Relaxed crystal structures

Hf9Mo4Fe (P63/mmc), relaxed in r2SCAN:
{"group": "P6_3/mmc", "cell": {"a": 8.664, "c": 8.392}, "sites": [["Hf", "6h", 0.5408, 0.0816, 0.25], ["Hf", "12k", 0.202, 0.404, 0.0588], ["Mo", "2a", 0, 0, 0], ["Mo", "6h", 0.8888, 0.7776, 0.25], ["Fe", "2c", "1/3", "2/3", 0.25]]}

Y9Mg4Co (P63/mmc), relaxed in r2SCAN:
{"group": "P6_3/mmc", "cell": {"a": 9.723, "c": 9.688}, "sites": [["Y", "6h", 0.5429, 0.0858, 0.25], ["Y", "12k", 0.2113, 0.4226, 0.0641], ["Mg", "2a", 0, 0, 0], ["Mg", "6h", 0.8927, 0.7854, 0.25], ["Co", "2c", "1/3", "2/3", 0.25]]}

Zr9Cr4Fe (P63/mmc), relaxed in r2SCAN:
{"group": "P6_3/mmc", "cell": {"a": 8.821, "c": 8.356}, "sites": [["Zr", "6h", 0.5413, 0.0826, 0.25], ["Zr", "12k", 0.2013, 0.4026, 0.0621], ["Cr", "2a", 0, 0, 0], ["Cr", "6h", 0.8893, 0.7786, 0.25], ["Fe", "2c", "1/3", "2/3", 0.25]]}

Zr9W4Fe (P63/mmc), relaxed in r2SCAN:
{"group": "P6_3/mmc", "cell": {"a": 8.826, "c": 8.435}, "sites": [["Zr", "6h", 0.541, 0.082, 0.25], ["Zr", "12k", 0.1999, 0.3998, 0.0594], ["W", "2a", 0, 0, 0], ["W", "6h", 0.8902, 0.7804, 0.25], ["Fe", "2c", "1/3", "2/3", 0.25]]}

Hf9Cr4Fe (P63/mmc), relaxed in r2SCAN:
{"group": "P6_3/mmc", "cell": {"a": 8.652, "c": 8.291}, "sites": [["Hf", "6h", 0.5408, 0.0816, 0.25], ["Hf", "12k", 0.2015, 0.403, 0.0608], ["Cr", "2a", 0, 0, 0], ["Cr", "6h", 0.8879, 0.7758, 0.25], ["Fe", "2c", "1/3", "2/3", 0.25]]}

Ca9Mg4Ni (P63/mmc), relaxed in r2SCAN:
{"group": "P6_3/mmc", "cell": {"a": 10.159, "c": 10.304}, "sites": [["Ca", "6h", 0.5387, 0.0774, 0.25], ["Ca", "12k", 0.2062, 0.4124, 0.063], ["Mg", "2a", 0, 0, 0], ["Mg", "6h", 0.8961, 0.7922, 0.25], ["Ni", "2c", "1/3", "2/3", 0.25]]}
